Relaxed structures from a DFT study of these cases:
- Al on In's site with added H near the interface of amorphous Al2O3 on bixbyite In2O3(001)
- Al on In's site near the interface of amorphous Al2O3 on bixbyite In2O3(001)

They can include metastable forms and reference structures, such as a clean host or a free molecule. Learned potentials proposed many of the starting structures, and made any amorphous part.

A periodic cell (Al45HIn47O138, charge +2, net moment 1 μB), relaxed in r2SCAN:
231
Lattice="10.1571 0 0 0 10.1571 0 0 0 26.5713" pbc="T T T"
O 6.696 4.127 0.058
O 2.114 4.541 0.157
O 3.893 9.351 0.316
In 0.182 4.945 1.013
In 2.626 7.728 0.984
In 0.213 9.802 1.079
In 7.95 2.713 1.174
In 2.754 2.77 1.185
In 5.304 5.405 1.173
In 7.624 7.716 1.185
In 5.256 0.497 1.299
O 9.317 1.226 2.086
O 1.21 6.409 2.128
O 6.327 9.073 2.148
O 4.261 3.974 2.203
O 3.998 6.747 2.312
O 1.718 9.135 2.422
O 8.817 4.149 2.489
O 6.764 6.284 2.505
O 9.09 8.636 2.479
O 3.664 1.298 2.554
O 6.525 1.714 2.592
O 1.405 3.618 2.6
In 2.688 5.207 3.317
In 7.84 0.103 3.351
In 10.024 2.675 3.688
In 0.493 7.729 3.675
In 5.525 7.708 3.677
In 4.941 2.642 3.77
In 2.677 0.123 4.011
In 7.805 5.199 4.056
O 1.372 1.691 4.83
O 6.468 3.641 4.836
O 9.118 6.784 4.818
O 4.017 8.683 4.76
O 8.774 1.254 4.868
O 3.679 4.106 4.896
O 1.748 6.324 4.876
O 6.803 9.156 4.867
O 6.34 6.404 5.24
O 1.266 9.085 5.224
O 4.122 1.3 5.285
O 9.228 4.008 5.267
In 0.169 0.471 6.235
In 2.709 2.677 6.236
In 7.8 2.666 6.244
In 5.243 4.868 6.248
In 0.174 5.557 6.239
In 2.693 7.743 6.232
In 7.771 7.749 6.228
In 5.248 9.928 6.229
O 6.365 1.321 7.2
O 1.291 4.021 7.218
O 4.13 6.41 7.219
O 9.197 9.095 7.202
O 1.734 1.253 7.584
O 6.82 4.098 7.585
O 8.745 6.334 7.587
O 3.669 9.167 7.559
O 9.13 1.702 7.662
O 4.048 3.635 7.675
O 1.353 6.788 7.661
O 6.434 8.699 7.662
In 7.776 0.127 8.438
In 2.712 5.219 8.448
In 0.512 2.678 8.767
In 5.594 2.675 8.781
In 4.896 7.752 8.791
In 9.96 7.759 8.781
In 2.696 0.136 9.101
In 7.782 5.224 9.121
O 4.035 1.709 9.929
O 9.138 3.644 9.915
O 1.346 8.732 9.892
O 6.815 1.262 9.965
O 1.727 4.105 9.991
O 3.672 6.345 9.993
O 6.447 6.803 9.971
O 8.733 9.167 9.995
O 6.387 4.044 10.344
O 4.11 9.129 10.333
O 1.26 1.333 10.358
O 9.204 6.408 10.38
In 5.219 0.505 11.313
In 2.68 2.655 11.323
In 7.802 2.706 11.299
In 0.164 4.856 11.313
In 2.697 7.797 11.292
In 0.137 9.964 11.315
In 5.306 5.581 11.362
In 7.781 7.714 11.391
O 4.122 4.03 12.168
O 6.32 9.094 12.242
O 1.252 6.409 12.341
O 9.201 1.377 12.376
O 6.437 1.793 12.645
O 8.75 4.195 12.731
O 4.063 6.871 12.693
O 9.116 8.746 12.725
O 1.685 9.148 12.666
O 3.623 1.306 12.829
O 1.377 3.639 12.765
O 6.859 6.198 12.93
In 7.7 0.149 13.434
In 2.744 5.272 13.382
In 4.906 2.78 13.777
In 0.399 7.655 13.83
In 10.018 2.731 13.917
In 5.506 7.818 13.889
Al 8.06 5.182 14.093
In 2.536 0.076 14.252
O 3.924 4.348 14.828
O 8.736 6.766 14.818
O 6.794 3.872 14.927
O 6.999 8.966 14.88
O 4.213 9.194 14.953
O 1.063 1.417 15.088
O 8.669 1.211 15.175
O 5.807 1.481 15.233
O 2.057 6.318 15.213
O 9.295 4.22 15.293
O 1.063 8.903 15.421
O 5.478 6.379 15.642
Al 7.309 2.218 15.716
Al 8.05 8.049 15.887
Al 10.121 0.212 16.087
Al 4.782 0.309 16.051
Al 5.891 4.743 16.201
O 3.324 1.251 16.315
Al 3.063 4.989 16.28
H 5.834 6.992 16.321
O 1.593 3.926 16.379
Al 0.036 4.823 16.692
Al 1.665 7.36 16.651
Al 1.881 2.149 16.752
O 9.107 9.072 16.879
O 4.577 4.066 17.146
O 0.096 6.56 17.176
O 7.372 4.933 17.316
O 6.996 7.635 17.272
O 0.572 1.136 17.531
O 7.305 2.187 17.49
O 5.624 10.007 17.5
O 2.926 6.232 17.597
O 1.403 8.582 17.97
O 9.74 4.034 18.326
Al 9.817 8.168 18.336
Al 7.969 3.567 18.395
Al 7.449 6.336 18.368
O 2.352 2.864 18.509
Al 5.835 8.456 18.492
Al 4.084 3.242 18.598
Al 6.513 0.917 18.654
O 4.132 8.216 18.907
O 5.972 6.593 19.247
Al 0.696 0.774 19.277
Al 3.661 6.428 19.299
Al 2.538 8.8 19.278
O 4.974 1.864 19.361
O 8.752 6.997 19.404
Al 1.032 3.649 19.452
O 6.821 9.469 19.536
O 9.704 9.566 19.598
O 6.885 4.017 19.689
O 4.161 4.625 19.686
O 2.394 0.324 19.753
O 7.668 1.519 19.974
O 2.119 7.3 20.108
O 0.223 2.24 20.198
O 1.773 4.766 20.618
Al 5.853 5.355 20.59
Al 8.196 9.921 20.632
Al 3.907 1.038 20.758
Al 6.467 2.621 20.876
O 4.325 6.393 21.168
Al 8.448 6.85 21.224
Al 1.486 6.349 21.449
O 3.056 2.455 21.511
Al 3.584 4.245 21.478
Al 9.28 2.343 21.646
O 5.535 1.242 21.698
O 7.164 5.798 21.741
O 3.696 9.517 21.745
O 5.398 3.971 21.758
O 7.857 8.452 21.771
O 9.932 6.18 21.948
O 9.112 0.6 22.022
O 7.751 3.061 22.043
Al 3.95 7.765 22.183
O 0.185 3.42 22.612
O 2.31 7.33 22.732
Al 1.875 2.816 22.918
O 1.446 0.941 22.951
Al 6.816 4.25 23.075
O 2.796 4.479 23.064
Al 2.897 10.15 23.187
Al 6.966 8.353 23.332
Al 10.104 0.073 23.393
Al 5.698 1.184 23.439
Al 9.865 5 23.384
O 5.217 7.848 23.468
O 0.049 8.562 23.941
O 6.892 10.055 23.988
O 4.09 0.89 24.115
O 6.168 2.726 24.111
O 8.305 4.722 24.12
O 5.904 5.359 24.247
O 7.861 7.348 24.447
O 0.848 5.827 24.486
Al 1.708 7.613 24.482
O 2.526 9.243 24.603
O 1.728 3.001 24.69
O 9.471 1.052 24.79
Al 2.465 4.784 24.944
Al 4.909 6.691 24.863
O 3.178 6.664 25.239
Al 7.892 0.409 25.39
Al 7.417 5.708 25.366
Al 9.382 7.779 25.391
Al 0.496 2.174 25.602
O 4.286 4.369 25.591
Al 3.232 0.372 25.742
Al 5.539 3.003 25.729
O 6.016 6.811 26.305
O 0.877 8.009 26.281
O 8.564 9.184 26.323
O 6.859 1.38 26.41
O 1.605 1.063 26.544
O 4.265 1.874 26.472
O 8.789 6.336 26.533
O 9.659 3.216 26.561

A periodic cell (Al45HIn47O138, charge +2, net moment 1 μB), relaxed in r2SCAN:
231
Lattice="10.1571 0 0 0 10.1571 0 0 0 26.5713" pbc="T T T"
O 6.492 4.06 0.112
O 1.964 4.537 0.294
O 3.88 9.497 0.34
In 2.68 7.795 0.96
In 7.876 2.718 1.117
In 0.081 4.983 1.095
In 0.216 9.856 1.074
In 5.294 0.588 1.248
In 7.607 7.775 1.152
In 2.709 2.798 1.251
In 5.353 5.452 1.263
O 9.312 1.261 2.096
O 1.201 6.456 2.148
O 6.311 9.113 2.146
O 4.211 4.046 2.238
O 4.01 6.808 2.339
O 1.722 9.184 2.42
O 8.743 4.147 2.491
O 6.801 6.351 2.534
O 9.079 8.674 2.479
O 3.669 1.346 2.554
O 6.511 1.755 2.626
O 1.375 3.645 2.696
In 7.825 0.133 3.328
In 2.664 5.256 3.315
In 9.983 2.676 3.685
In 0.483 7.771 3.659
In 5.526 7.764 3.674
In 4.924 2.681 3.767
In 2.675 0.155 3.997
In 7.795 5.225 4.068
O 1.353 1.698 4.842
O 9.118 6.807 4.825
O 4.012 8.72 4.775
O 8.751 1.263 4.882
O 6.451 3.672 4.85
O 3.663 4.141 4.917
O 1.739 6.353 4.894
O 6.802 9.19 4.876
O 1.26 9.103 5.226
O 4.112 1.33 5.292
O 9.211 4.026 5.277
O 6.327 6.435 5.251
In 0.159 0.484 6.223
In 2.693 2.699 6.218
In 7.786 2.68 6.235
In 5.228 4.89 6.241
In 0.172 5.575 6.222
In 2.684 7.766 6.222
In 7.764 7.77 6.215
In 5.238 9.951 6.217
O 6.355 1.333 7.205
O 1.275 4.038 7.223
O 4.119 6.427 7.223
O 9.195 9.108 7.209
O 1.726 1.269 7.59
O 6.805 4.107 7.589
O 8.738 6.348 7.589
O 3.667 9.179 7.565
O 9.118 1.712 7.667
O 4.031 3.647 7.685
O 1.351 6.802 7.67
O 6.432 8.714 7.668
In 7.772 0.136 8.421
In 2.699 5.227 8.432
In 0.509 2.685 8.751
In 5.58 2.68 8.761
In 4.893 7.758 8.77
In 9.953 7.763 8.764
In 2.692 0.145 9.087
In 7.779 5.226 9.103
O 4.037 1.705 9.929
O 9.136 3.647 9.905
O 1.34 8.734 9.895
O 6.809 1.257 9.961
O 1.726 4.111 9.998
O 3.67 6.339 9.986
O 6.438 6.798 9.971
O 8.724 9.17 9.997
O 6.382 4.041 10.34
O 4.104 9.128 10.329
O 1.259 1.339 10.365
O 9.198 6.411 10.384
In 5.223 0.492 11.297
In 2.689 2.655 11.308
In 7.796 2.699 11.266
In 0.159 4.853 11.298
In 5.294 5.569 11.335
In 2.704 7.792 11.264
In 0.132 9.959 11.285
In 7.771 7.715 11.365
O 4.128 4.016 12.177
O 6.313 9.069 12.238
O 1.251 6.403 12.337
O 9.189 1.346 12.354
O 6.451 1.787 12.636
O 8.745 4.168 12.705
O 4.067 6.855 12.664
O 9.102 8.727 12.732
O 1.688 9.152 12.663
O 3.641 1.31 12.828
O 1.392 3.632 12.771
O 6.868 6.169 12.965
In 7.68 0.132 13.411
In 2.758 5.268 13.365
In 4.942 2.767 13.775
In 0.433 7.698 13.769
In 10.037 2.653 13.85
In 5.499 7.753 13.904
Al 8.024 5.113 14.072
In 2.58 0.063 14.234
O 4.05 4.43 14.809
O 8.709 6.731 14.912
O 6.95 8.977 14.866
O 4.208 9.121 14.915
O 6.807 3.829 14.96
O 1.046 1.316 15.057
O 8.667 1.135 15.182
O 5.817 1.421 15.215
O 9.295 4.104 15.224
O 2.166 6.283 15.198
O 1.04 8.798 15.463
O 5.415 6.3 15.645
Al 7.311 2.158 15.717
Al 7.917 8.062 15.916
Al 4.827 0.201 16.024
H 9.58 6.471 15.983
Al 10.107 0.143 16.069
O 3.349 1.147 16.225
O 1.675 3.772 16.243
Al 5.945 4.724 16.271
Al 3.099 4.942 16.27
Al 0.097 4.51 16.61
Al 1.642 7.266 16.636
Al 1.93 2.022 16.719
O 0.04 6.298 16.821
O 9.068 9.007 16.902
O 4.583 4.004 17.13
O 6.929 7.521 17.242
O 7.417 4.881 17.35
O 0.615 1.025 17.515
O 7.286 2.116 17.486
O 5.589 9.904 17.514
O 2.705 6.054 17.638
O 1.315 8.37 18.047
O 9.758 3.881 18.228
O 2.368 2.778 18.442
Al 7.963 3.478 18.408
Al 7.528 6.315 18.378
Al 5.777 8.307 18.534
Al 9.737 8.351 18.47
Al 4.103 3.173 18.588
Al 6.48 0.835 18.663
O 4.057 7.99 18.862
Al 0.753 0.796 19.298
O 4.959 1.784 19.342
Al 2.538 8.71 19.323
Al 1.057 3.632 19.358
Al 3.242 6.184 19.408
O 6.172 6.64 19.378
O 8.88 7.005 19.355
O 6.816 9.407 19.524
O 9.687 9.672 19.644
O 2.421 0.267 19.724
O 6.906 3.968 19.696
O 4.218 4.556 19.661
O 7.652 1.486 19.97
O 0.267 2.261 20.186
O 1.793 4.969 20.184
O 2.099 7.368 20.338
Al 5.921 5.382 20.606
Al 8.153 9.922 20.687
Al 3.947 1.012 20.782
Al 6.503 2.613 20.909
O 4.289 6.296 21.192
Al 8.557 6.838 21.251
Al 3.729 4.241 21.445
O 3.109 2.491 21.495
Al 9.302 2.329 21.639
O 5.564 1.253 21.718
O 7.303 5.733 21.706
Al 1.649 6.197 21.666
O 5.468 3.978 21.777
O 7.873 8.425 21.775
O 3.732 9.534 21.756
O 9.133 0.597 22.028
O 10.033 6.161 21.996
O 7.777 3.011 22.073
Al 3.983 7.747 22.193
O 0.172 3.446 22.539
O 2.494 4.702 22.631
Al 1.848 2.892 22.835
O 1.478 1.006 22.916
O 2.403 7.378 22.876
Al 6.939 4.266 23.099
Al 2.923 0.03 23.197
Al 10.151 0.109 23.405
Al 9.946 5.008 23.422
Al 6.936 8.328 23.352
Al 5.734 1.216 23.478
O 5.214 7.782 23.48
O 0.106 8.604 23.948
O 6.908 10.057 23.977
O 4.104 0.963 24.101
O 6.166 2.77 24.146
O 6.121 5.44 24.149
O 8.422 4.703 24.169
O 7.953 7.406 24.429
O 1.694 3.178 24.61
O 0.875 5.894 24.555
Al 1.759 7.742 24.558
O 2.493 9.392 24.654
O 9.498 1.097 24.78
Al 4.83 6.391 24.898
Al 2.337 4.905 25.195
O 4.117 4.615 25.296
Al 7.479 5.828 25.273
Al 7.932 0.389 25.381
Al 9.444 7.813 25.401
O 3.136 6.839 25.461
Al 0.485 2.287 25.584
Al 5.275 3.294 25.578
Al 3.235 0.506 25.752
O 6.025 6.76 26.29
O 0.882 8.101 26.321
O 8.612 9.184 26.315
O 4.227 2.033 26.431
O 1.6 1.198 26.535
O 6.937 1.214 26.509
O 8.794 6.372 26.541
O 9.596 3.261 26.558

A periodic cell (Al45HIn47O138, charge +2, net moment 1 μB), relaxed in r2SCAN:
231
Lattice="10.1571 0 0 0 10.1571 0 0 0 26.5713" pbc="T T T"
O 6.698 4.119 0.063
O 2.116 4.541 0.163
O 3.889 9.349 0.333
In 0.18 4.949 1.008
In 2.619 7.735 0.989
In 0.201 9.804 1.076
In 7.947 2.716 1.175
In 2.747 2.774 1.185
In 5.294 5.406 1.17
In 7.614 7.719 1.177
In 5.249 0.506 1.306
O 9.313 1.235 2.091
O 1.198 6.419 2.129
O 6.325 9.085 2.139
O 4.247 3.987 2.204
O 3.99 6.756 2.313
O 1.707 9.149 2.422
O 8.804 4.167 2.485
O 6.747 6.301 2.498
O 9.076 8.65 2.472
O 3.654 1.316 2.554
O 6.512 1.733 2.597
O 1.395 3.63 2.598
In 7.836 0.127 3.346
In 2.669 5.228 3.312
In 10.003 2.708 3.684
In 5.503 7.74 3.663
In 0.478 7.755 3.665
In 4.927 2.672 3.77
In 2.647 0.163 4.005
In 7.791 5.239 4.044
O 3.998 8.731 4.741
O 1.352 1.738 4.834
O 6.444 3.694 4.825
O 9.093 6.83 4.806
O 6.779 9.203 4.848
O 8.75 1.301 4.869
O 3.658 4.146 4.896
O 1.727 6.361 4.868
O 6.319 6.454 5.232
O 1.236 9.134 5.214
O 4.087 1.352 5.282
O 9.212 4.056 5.257
In 0.149 0.534 6.235
In 2.68 2.733 6.239
In 7.777 2.733 6.231
In 5.216 4.925 6.239
In 0.147 5.612 6.227
In 2.665 7.797 6.207
In 7.745 7.808 6.213
In 5.225 9.989 6.2
O 6.327 1.402 7.176
O 1.253 4.081 7.225
O 4.088 6.466 7.193
O 9.167 9.167 7.179
O 3.625 9.245 7.531
O 1.694 1.329 7.595
O 6.798 4.162 7.574
O 8.727 6.4 7.564
O 1.329 6.854 7.642
O 6.404 8.791 7.625
O 9.104 1.791 7.666
O 4.015 3.703 7.676
In 7.734 0.227 8.397
In 2.662 5.278 8.439
In 4.84 7.84 8.728
In 9.949 7.836 8.748
In 5.563 2.745 8.772
In 0.471 2.764 8.794
In 2.665 0.214 9.095
In 7.756 5.303 9.101
O 6.389 6.88 9.822
O 3.988 1.795 9.932
O 1.31 8.818 9.883
O 8.72 9.296 9.928
O 6.781 1.35 9.956
O 9.096 3.73 9.983
O 1.674 4.195 10.015
O 3.608 6.435 9.959
O 6.347 4.128 10.325
O 9.175 6.508 10.344
O 4.073 9.201 10.31
O 1.23 1.424 10.372
In 5.208 5.664 11.247
In 7.699 7.902 11.208
In 5.168 0.594 11.302
In 2.645 2.743 11.35
In 7.733 2.811 11.333
In 2.662 7.876 11.284
In 0.102 10.067 11.3
In 0.096 4.963 11.364
O 4.105 4.088 12.177
O 6.252 9.199 12.222
O 1.253 6.479 12.344
O 9.141 1.484 12.39
O 6.825 6.46 12.536
O 6.396 1.86 12.639
O 9.068 8.843 12.638
O 1.655 9.239 12.649
O 4.034 6.92 12.674
O 1.303 3.715 12.794
O 3.59 1.365 12.859
O 8.64 4.38 12.908
In 7.646 0.171 13.428
In 2.746 5.314 13.403
In 4.925 2.77 13.848
Al 7.731 5.68 13.842
In 0.361 7.768 13.759
In 9.965 2.747 13.923
In 5.478 7.829 13.884
In 2.525 0.106 14.27
O 8.849 6.814 14.715
O 3.988 4.374 14.828
O 6.993 8.91 14.841
O 6.356 6.031 15.036
O 4.114 9.059 15.015
O 1.032 1.435 15.105
O 6.906 3.495 15.14
O 8.656 1.058 15.212
O 5.76 1.236 15.172
O 2.171 6.29 15.247
O 1.076 8.895 15.41
H 8.453 4.004 15.554
O 9.43 3.97 15.609
Al 7.225 1.892 15.836
Al 7.977 7.946 15.875
Al 10.101 0.148 16.098
Al 4.721 0.173 16.088
Al 6.108 4.693 16.162
O 3.31 1.197 16.308
Al 3.147 4.974 16.3
O 1.684 3.91 16.441
Al 1.723 7.346 16.635
Al 1.879 2.107 16.776
Al 0.169 4.77 16.913
O 9.099 8.961 16.864
O 4.711 4.115 17.144
O 0.176 6.511 17.212
O 6.973 7.532 17.274
O 7.518 4.841 17.373
O 0.572 1.081 17.547
O 5.632 9.953 17.515
O 7.347 2.041 17.586
O 3.027 6.228 17.602
O 1.429 8.553 17.965
Al 9.832 8.098 18.324
Al 7.449 6.272 18.38
O 2.423 2.807 18.53
Al 8.031 3.461 18.456
O 9.822 3.962 18.47
Al 5.864 8.385 18.459
Al 4.164 3.225 18.576
Al 6.514 0.831 18.723
O 4.176 8.193 18.944
Al 0.709 0.683 19.287
Al 3.766 6.395 19.307
O 5.957 6.494 19.25
Al 2.564 8.738 19.282
O 4.993 1.81 19.367
O 8.759 6.932 19.408
O 6.845 9.381 19.54
Al 1.123 3.537 19.553
O 9.717 9.485 19.605
O 6.904 3.923 19.712
O 4.195 4.571 19.705
O 2.411 0.262 19.758
O 7.685 1.431 20.044
O 2.159 7.235 20.102
O 0.27 2.133 20.247
Al 5.878 5.276 20.61
O 1.825 4.704 20.677
Al 8.219 9.844 20.652
Al 3.906 0.996 20.759
Al 6.486 2.556 20.916
O 4.357 6.337 21.195
Al 8.468 6.791 21.227
Al 1.514 6.307 21.449
O 3.062 2.411 21.521
Al 3.604 4.203 21.498
O 5.53 1.193 21.715
Al 9.296 2.268 21.674
O 7.195 5.727 21.744
O 5.418 3.913 21.783
O 7.868 8.388 21.784
O 3.704 9.476 21.758
O 9.958 6.133 21.947
O 9.132 0.524 22.048
O 7.771 2.995 22.081
Al 3.966 7.724 22.185
O 0.2 3.373 22.621
O 2.325 7.292 22.735
Al 1.895 2.777 22.942
O 1.461 0.907 22.978
Al 6.838 4.205 23.092
O 2.833 4.426 23.097
Al 2.911 10.11 23.198
Al 6.977 8.32 23.343
Al 10.127 0.031 23.42
Al 9.882 4.959 23.388
Al 5.698 1.15 23.455
O 5.229 7.816 23.474
O 0.062 8.518 23.95
O 6.895 10.024 23.998
O 4.091 0.862 24.13
O 6.172 2.692 24.128
O 8.322 4.69 24.134
O 5.92 5.327 24.253
O 0.861 5.792 24.489
O 7.871 7.317 24.456
Al 1.717 7.58 24.485
O 2.53 9.213 24.617
O 1.733 2.976 24.711
O 9.476 1.026 24.802
Al 4.915 6.657 24.862
Al 2.476 4.762 24.951
O 3.186 6.64 25.238
Al 7.891 0.392 25.395
Al 7.428 5.682 25.373
Al 9.39 7.752 25.4
Al 0.491 2.158 25.611
O 4.295 4.363 25.611
Al 3.226 0.358 25.75
Al 5.539 2.992 25.738
O 6.02 6.799 26.303
O 0.879 7.986 26.288
O 8.567 9.165 26.32
O 6.863 1.363 26.422
O 4.261 1.869 26.477
O 8.791 6.32 26.545
O 1.599 1.046 26.553
O 9.662 3.208 26.567

A periodic cell (Al45HIn47O138, charge +2, net moment 1 μB), relaxed in r2SCAN:
231
Lattice="10.1571 0 0 0 10.1571 0 0 0 26.5713" pbc="T T T"
O 6.689 4.101 0.056
O 2.096 4.504 0.153
O 3.87 9.329 0.322
In 0.172 4.924 1.017
In 2.608 7.714 0.995
In 0.193 9.789 1.087
In 7.935 2.696 1.181
In 2.738 2.754 1.19
In 5.291 5.386 1.186
In 7.609 7.699 1.193
In 5.231 0.481 1.306
O 9.302 1.217 2.092
O 1.196 6.4 2.129
O 6.314 9.064 2.142
O 4.241 3.961 2.204
O 3.983 6.736 2.319
O 1.702 9.13 2.423
O 8.797 4.143 2.49
O 6.744 6.276 2.509
O 9.073 8.63 2.478
O 3.645 1.294 2.555
O 6.503 1.709 2.589
O 1.389 3.613 2.602
In 2.667 5.206 3.324
In 7.829 0.107 3.354
In 10.004 2.684 3.695
In 0.48 7.733 3.677
In 5.504 7.715 3.679
In 4.928 2.649 3.777
In 2.651 0.138 4.017
In 7.794 5.213 4.059
O 1.358 1.715 4.84
O 6.451 3.663 4.831
O 9.098 6.803 4.814
O 3.999 8.705 4.752
O 8.755 1.274 4.871
O 3.664 4.122 4.9
O 1.73 6.34 4.877
O 6.783 9.173 4.854
O 6.325 6.426 5.241
O 1.244 9.108 5.221
O 4.096 1.324 5.284
O 9.221 4.031 5.266
In 0.158 0.508 6.245
In 2.692 2.707 6.25
In 7.788 2.703 6.245
In 0.156 5.585 6.246
In 2.674 7.772 6.227
In 7.755 7.779 6.226
In 5.234 9.964 6.216
In 5.225 4.898 6.252
O 6.343 1.369 7.18
O 1.271 4.055 7.24
O 4.102 6.441 7.209
O 9.181 9.134 7.189
O 3.641 9.216 7.545
O 1.714 1.298 7.599
O 6.812 4.139 7.58
O 8.737 6.372 7.576
O 6.416 8.758 7.633
O 9.124 1.756 7.668
O 4.03 3.675 7.682
O 1.339 6.825 7.658
In 7.759 0.183 8.414
In 2.681 5.252 8.459
In 0.497 2.727 8.803
In 5.586 2.72 8.783
In 4.863 7.81 8.753
In 9.958 7.808 8.773
In 2.686 0.192 9.111
In 7.772 5.274 9.118
O 6.815 1.322 9.942
O 4.018 1.773 9.943
O 6.418 6.858 9.859
O 1.329 8.796 9.889
O 9.128 3.707 9.956
O 1.706 4.161 10.039
O 3.632 6.404 9.981
O 8.734 9.246 9.96
O 6.37 4.09 10.341
O 4.097 9.178 10.319
O 1.258 1.393 10.381
O 9.196 6.469 10.36
In 5.22 0.557 11.293
In 7.803 2.766 11.322
In 5.244 5.644 11.272
In 7.741 7.827 11.286
In 2.668 7.862 11.294
In 0.117 10.033 11.329
In 2.671 2.711 11.37
In 0.127 4.927 11.379
O 4.124 4.088 12.226
O 6.31 9.167 12.228
O 1.256 6.469 12.348
O 9.205 1.46 12.394
O 6.444 1.815 12.599
O 6.832 6.323 12.604
O 4.048 6.944 12.683
O 9.082 8.806 12.689
O 1.663 9.209 12.665
O 3.641 1.372 12.853
O 1.385 3.703 12.851
O 8.75 4.307 12.861
In 2.768 5.348 13.4
In 7.686 0.195 13.492
In 4.994 2.799 13.783
In 0.32 7.693 13.812
Al 7.705 5.447 13.91
In 5.501 7.896 13.867
In 10.026 2.749 13.974
In 2.564 0.084 14.247
O 8.807 6.668 14.74
O 6.822 3.92 14.756
O 4.156 4.599 14.875
O 7.002 8.977 14.884
O 4.268 9.292 14.94
O 1.118 1.376 15.111
O 8.734 1.127 15.168
O 5.995 1.577 15.233
O 2.104 6.262 15.231
O 6.321 6.395 15.208
O 1.109 8.838 15.427
Al 7.574 2.424 15.71
O 9.179 3.701 15.753
Al 5.756 4.863 15.885
Al 7.81 7.799 15.87
Al 4.928 0.401 16.011
Al 10.089 0.102 16.078
O 3.467 1.355 16.325
Al 3.08 5.009 16.308
O 1.673 3.871 16.357
H 8.04 4.917 16.443
Al 1.634 7.313 16.635
Al 1.926 2.071 16.742
Al 0.106 4.627 16.83
O 9.071 8.891 16.786
O 4.653 4.191 17.148
O 7.381 4.91 17.165
O 0.127 6.39 17.177
O 0.605 1.041 17.523
O 7.35 2.239 17.461
O 7.031 7.552 17.468
O 5.714 10.056 17.489
O 3 6.281 17.581
O 1.325 8.477 18.002
Al 9.713 8.03 18.269
O 2.405 2.838 18.513
O 9.812 3.945 18.472
Al 7.306 6.129 18.534
Al 5.901 8.523 18.492
Al 6.565 1.015 18.592
Al 4.129 3.286 18.553
Al 8.078 3.36 18.644
O 4.163 8.32 18.866
Al 3.831 6.472 19.246
Al 2.531 8.74 19.238
Al 0.694 0.672 19.261
O 5.039 1.94 19.399
O 5.821 6.676 19.369
Al 1.109 3.545 19.536
O 8.705 6.922 19.453
O 7.111 4.533 19.551
O 9.686 9.48 19.585
O 6.87 9.639 19.586
O 2.395 0.264 19.74
O 4.192 4.639 19.681
O 7.677 1.932 19.815
O 2.254 7.244 20.127
O 0.269 2.122 20.233
Al 3.88 0.987 20.745
O 1.808 4.701 20.674
Al 5.846 5.389 20.684
Al 8.274 9.674 20.684
Al 6.381 2.533 20.955
Al 8.462 6.715 21.248
O 4.314 6.266 21.337
Al 1.514 6.31 21.433
O 3.067 2.417 21.508
Al 3.579 4.261 21.47
Al 9.263 2.297 21.624
O 5.539 1.141 21.709
O 5.425 3.903 21.701
O 7.864 8.324 21.799
O 3.682 9.473 21.764
O 7.138 5.772 21.877
O 9.038 0.544 21.987
O 7.733 3.033 22.029
O 9.959 6.099 21.953
Al 3.915 7.719 22.218
O 0.171 3.362 22.601
O 2.265 7.308 22.745
O 1.408 0.892 22.926
Al 1.877 2.775 22.912
Al 6.834 4.213 23.101
O 2.816 4.414 23.089
Al 2.86 10.106 23.188
Al 10.066 0.039 23.387
Al 9.877 4.938 23.403
Al 6.949 8.27 23.359
Al 5.672 1.109 23.462
O 5.198 7.811 23.498
O 0.008 8.533 23.942
O 6.88 9.99 23.994
O 4.054 0.854 24.115
O 6.147 2.671 24.099
O 8.315 4.663 24.149
O 5.897 5.299 24.267
O 0.844 5.779 24.499
O 7.851 7.288 24.477
Al 1.688 7.572 24.498
O 2.493 9.211 24.611
O 1.702 2.954 24.683
O 9.437 1.031 24.77
Al 2.46 4.741 24.946
Al 4.896 6.634 24.876
O 3.166 6.625 25.238
Al 7.872 0.376 25.394
Al 7.414 5.651 25.397
Al 9.365 7.747 25.406
Al 0.468 2.143 25.601
O 4.279 4.334 25.602
Al 3.202 0.343 25.746
Al 5.531 2.966 25.729
O 6.003 6.774 26.314
O 0.861 7.969 26.276
O 8.552 9.16 26.327
O 6.839 1.359 26.402
O 1.575 1.03 26.543
O 4.244 1.845 26.469
O 9.643 3.188 26.565
O 8.779 6.304 26.558
